Relaxed structures from a DFT study of WOF adsorbed on Si-terminated tetragonal WSi2(112)

They can include metastable forms and reference structures, such as a clean host or a free molecule. Learned potentials proposed many of the starting structures, and made any amorphous part.

A slab (FOSi60W25), relaxed in rev-vdW-DF2 with the first 48 atoms held:
87
Lattice="12.8777 0 0 -3.2607 9.6582 0 0 0 25" pbc="T T F"
Si 3.079 3.092 6
Si 9.518 3.092 6
Si -0.154 6.311 6
Si 6.285 6.311 6
Si 3.051 9.531 6
Si 9.49 9.531 6
Si 5.51 2.3 6.67
Si 11.949 2.3 6.67
Si 2.276 5.519 6.67
Si 8.715 5.519 6.67
Si -0.957 8.739 6.67
Si 5.482 8.739 6.67
W 1.479 1.485 7.322
W 7.918 1.485 7.322
W 4.685 4.705 7.322
W 11.124 4.705 7.322
W 1.451 7.924 7.322
W 7.89 7.924 7.322
Si 3.887 0.671 7.973
Si 10.326 0.671 7.973
Si 0.654 3.89 7.973
Si 7.093 3.89 7.973
Si 3.86 7.109 7.973
Si 10.299 7.109 7.973
Si 3.085 3.098 8.643
Si 9.524 3.098 8.643
Si -0.148 6.317 8.643
Si 6.29 6.317 8.643
Si 3.057 9.537 8.643
Si 9.496 9.537 8.643
W 5.493 2.283 9.294
W 11.932 2.283 9.294
W 2.26 5.503 9.294
W 8.699 5.503 9.294
W -0.973 8.722 9.294
W 5.465 8.722 9.294
Si 1.462 1.468 9.946
Si 7.901 1.468 9.946
Si 4.668 4.688 9.946
Si 11.107 4.688 9.946
Si 1.435 7.907 9.946
Si 7.874 7.907 9.946
Si 3.893 0.676 10.616
Si 10.332 0.676 10.616
Si 0.66 3.896 10.616
Si 7.099 3.896 10.616
Si 3.866 7.115 10.616
Si 10.304 7.115 10.616
W 6.28 6.307 11.248
W 3.072 3.088 11.274
W 9.516 3.111 11.302
W -0.149 6.299 11.264
W 3.059 9.525 11.29
W 9.481 9.524 11.324
Si 5.5 2.294 11.873
Si 11.934 2.297 11.877
Si 2.266 5.525 11.873
Si 8.694 5.521 11.87
Si -0.954 8.719 11.882
Si 5.483 8.73 11.886
Si 7.874 7.881 12.596
Si 1.478 1.471 12.71
Si 7.911 1.452 12.737
Si 4.667 4.656 12.732
Si 11.123 4.691 12.749
Si 1.433 7.887 12.809
W 3.911 0.698 13.183
W 10.35 0.692 13.177
W 0.681 3.924 13.188
W 7.113 3.913 13.173
W 3.917 7.132 13.195
W 10.306 7.125 13.178
Si 3.083 3.029 13.895
Si 9.518 3.009 13.924
Si 6.279 6.246 13.88
Si -0.163 6.294 13.889
Si 3.053 9.497 13.9
Si 9.459 9.475 14.033
Si -0.752 2.246 14.35
Si 5.717 2.229 14.37
Si 8.971 5.335 14.435
Si 2.534 5.402 14.365
Si 5.635 8.673 14.418
Si -0.895 8.765 14.374
W 7.931 7.849 15.205
O 8.552 6.124 15.863
F 7.838 8.786 16.848
